Relaxed crystal structures

IrZn3 (I4/mmm), relaxed in r2SCAN:
{"group": "I4/mmm", "cell": {"a": 3.675, "c": 8.043}, "sites": [["Ir", "2a", 0, 0, 0], ["Zn", "2b", 0, 0, 0.5], ["Zn", "4d", 0, 0.5, 0.25]]}

Ir2Zn5 (C2/c), relaxed in r2SCAN:
{"group": "C2/c", "cell": {"a": 12.461, "b": 4.5, "c": 7.048, "beta": 97.39}, "sites": [["Ir", "8f", 0.0835, 0.1892, 0.1056], ["Zn", "4e", 0, 0.7008, 0.25], ["Zn", "8f", 0.1258, 0.3146, 0.4598], ["Zn", "8f", 0.2133, 0.1623, 0.8274]]}

Ir3Zn (R-3m), relaxed in r2SCAN:
{"group": "R-3m", "cell": {"a": 2.728, "c": 26.131}, "sites": [["Zn", "3a", 0, 0, 0], ["Ir", "3b", 0, 0, 0.5], ["Ir", "6c", 0, 0, 0.2509]]}

Ir3Zn (R-3m), relaxed in PBEsol:
{"group": "R-3m", "cell": {"a": 2.716, "c": 26.063}, "sites": [["Zn", "3a", 0, 0, 0], ["Ir", "3b", 0, 0, 0.5], ["Ir", "6c", 0, 0, 0.2507]]}

Ir3Zn (Imm2), relaxed in PBEsol:
{"group": "Imm2", "cell": {"a": 2.717, "b": 8.696, "c": 4.697}, "sites": [["Ir", "2a", 0, 0, 0], ["Ir", "4d", 0, 0.2549, 0.3125], ["Zn", "2b", 0, 0.5, 0.9873]]}
